Relaxed structures: Y3Si5 on CdSe(000-1)

The contact is strained to fit the semiconductor's face, in one or more orientations, and the learned potential PET-MAD chose the terminations. DFT then relaxed each cell, with the semiconductor's middle held.

A periodic cell with two interfaces (Cd49Se58Si45Y38), relaxed in r2SCAN:
190
Lattice="8.6923 7.5277 0 -10.8653 3.7639 0 4.4327 1.1719 41.5845" pbc="T T T"
Cd -2.173 1.255 1.332
Cd -8.692 5.019 1.332
Cd -4.346 5.019 1.332
Cd 0 5.019 1.332
Cd 4.346 5.019 1.332
Cd -2.173 8.782 1.332
Cd 2.173 8.782 1.332
Se -6.519 3.764 2.212
Se -2.173 3.764 2.212
Se 2.173 3.764 2.212
Se -4.346 7.528 2.212
Se 0 7.528 2.212
Se 4.346 7.528 2.212
Se 8.692 7.528 2.212
Cd -6.519 3.764 4.877
Cd -2.173 3.764 4.877
Cd 2.173 3.764 4.877
Cd -4.346 7.528 4.877
Cd 0 7.528 4.877
Cd 4.346 7.528 4.877
Cd 8.692 7.528 4.877
Se -2.173 1.255 5.757
Se -8.692 5.019 5.757
Se -4.346 5.019 5.757
Se 0 5.019 5.757
Se 4.346 5.019 5.757
Se -2.173 8.782 5.757
Se 2.173 8.782 5.757
Cd 0.032 4.78 8.386
Cd -8.686 5.029 8.397
Cd -4.254 5.084 8.407
Cd 6.538 8.737 8.405
Cd -2.262 8.832 8.423
Cd 2.296 8.83 8.391
Cd 4.17 4.913 8.46
Se 0.028 7.476 8.696
Se 4.381 7.461 9.275
Se -2.192 3.71 9.393
Se -6.443 3.805 9.367
Se -4.402 7.575 9.377
Se 8.698 7.608 9.505
Se 2.058 3.607 9.68
Cd 0.631 7.002 11.178
Cd -1.91 5.089 11.701
Cd -0.639 9.657 11.714
Cd 3.664 7.021 11.829
Cd -3.217 7.784 11.824
Y 0.727 1.581 11.938
Y -6.515 3.953 12.19
Cd 1.741 5.878 13.436
Cd -1.055 7.127 13.412
Se 2.931 2.086 13.621
Se -0.604 3.356 13.674
Se -4.304 4.554 13.708
Se 5.789 4.627 13.743
Se 8.655 7.144 13.774
Se 5.111 8.344 13.774
Se 1.542 9.5 13.894
Y -5.718 6.312 15.512
Y 4.331 6.267 15.55
Y -2.844 8.731 15.536
Y 1.542 3.679 15.643
Y -2.171 5 15.594
Y 7.283 8.836 15.55
Y 3.727 9.96 15.609
Y -0.016 11.26 15.596
Y 0.783 7.614 15.81
Si 0.764 1.648 17.589
Si -2.842 2.918 17.586
Si 3.697 4.158 17.577
Si -3.609 6.696 17.565
Si 2.978 7.934 17.639
Si -0.721 9.225 17.629
Si 3.187 1.8 17.653
Si -0.555 3.668 17.685
Si -4.646 4.53 17.673
Si 5.964 4.973 17.663
Si 1.926 5.764 17.714
Si -1.236 6.874 17.708
Si 8.32 7.034 17.675
Si 5.384 8.059 17.684
Si 1.596 9.917 17.72
Y 1.589 3.646 19.73
Y -2.254 4.985 19.736
Y 4.281 6.229 19.747
Y -5.701 6.392 19.729
Y 0.811 7.64 19.732
Y -2.79 8.683 19.745
Y 7.338 8.912 19.739
Y 3.756 9.937 19.746
Y -0.082 11.259 19.745
Si 0.779 1.669 21.823
Si 3.164 1.829 21.804
Si -2.847 2.925 21.831
Si -0.568 3.651 21.845
Si 3.668 4.171 21.831
Si -4.627 4.532 21.799
Si 1.889 5.783 21.8
Si -3.571 6.683 21.817
Si -1.187 6.854 21.81
Si 8.423 7.049 21.808
Si 2.945 7.934 21.821
Si 5.328 8.113 21.809
Si -0.677 9.193 21.826
Si 5.942 4.893 21.856
Si 1.599 9.914 21.852
Y 1.577 3.729 23.887
Y -2.205 5.037 23.884
Y -5.746 6.266 23.883
Y 4.313 6.291 23.893
Y 0.769 7.512 23.888
Y -2.77 8.749 23.885
Y 7.286 8.781 23.886
Y 3.745 10.003 23.887
Y -0.031 11.309 23.886
Si 8.725 7.103 25.942
Si 0.574 1.899 26.023
Si 2.951 2.088 25.952
Si -2.556 2.989 26.024
Si 3.98 4.23 26.029
Si -4.302 4.599 25.951
Si -0.069 5.104 25.998
Si 2.21 5.826 25.957
Si 6.457 6.384 25.995
Si -3.782 6.933 26.021
Si -1.406 7.089 25.967
Si 2.737 8.152 26.022
Si 5.114 8.361 25.966
Si -0.406 9.239 26.014
Si 2.121 11.409 25.988
Y 1.575 3.75 28.143
Y -5.74 6.188 28.133
Y 4.353 6.316 28.123
Y 0.713 7.409 28.135
Y -2.779 8.816 28.134
Y 7.245 8.752 28.132
Y 3.7 10.034 28.125
Y 0.004 11.337 28.099
Y -2.173 5.064 28.151
Se 5.855 4.601 29.715
Se 1.432 9.572 29.688
Se 3.001 2.037 29.835
Se -0.661 3.363 29.757
Se 2.229 5.825 29.847
Se 8.739 7.177 29.829
Se 5.091 8.358 29.837
Se -4.305 4.543 29.894
Se -1.443 7.123 29.916
Cd -2.079 4.942 31.934
Cd 0.132 8.654 32.1
Cd -6.421 4.998 32.17
Cd 8.719 8.635 32.236
Cd 6.611 4.893 32.316
Cd 2.212 4.939 32.412
Cd 4.442 8.736 32.423
Se 2.196 2.403 33.186
Se -4.226 6.148 33.167
Se 8.82 6.107 33.177
Se 0.019 6.195 33.174
Se 4.439 6.184 33.206
Se 2.245 10.01 33.158
Se 6.64 10.016 33.164
Cd 2.26 2.426 35.828
Cd -4.26 6.19 35.828
Cd 0.087 6.19 35.828
Cd 4.433 6.19 35.828
Cd 8.779 6.19 35.828
Cd 2.26 9.954 35.828
Cd 6.606 9.954 35.828
Se -6.433 4.936 36.708
Se -2.087 4.936 36.708
Se 2.26 4.936 36.708
Se 6.606 4.936 36.708
Se 0.087 8.7 36.708
Se 4.433 8.7 36.708
Se 8.779 8.7 36.708
Cd -6.433 4.936 39.372
Cd -2.087 4.936 39.372
Cd 2.26 4.936 39.372
Cd 6.606 4.936 39.372
Cd 0.087 8.7 39.372
Cd 4.433 8.7 39.372
Cd 8.779 8.7 39.372
Se 2.26 2.426 40.252
Se -4.26 6.19 40.252
Se 0.087 6.19 40.252
Se 4.433 6.19 40.252
Se 8.779 6.19 40.252
Se 2.26 9.954 40.252
Se 6.606 9.954 40.252
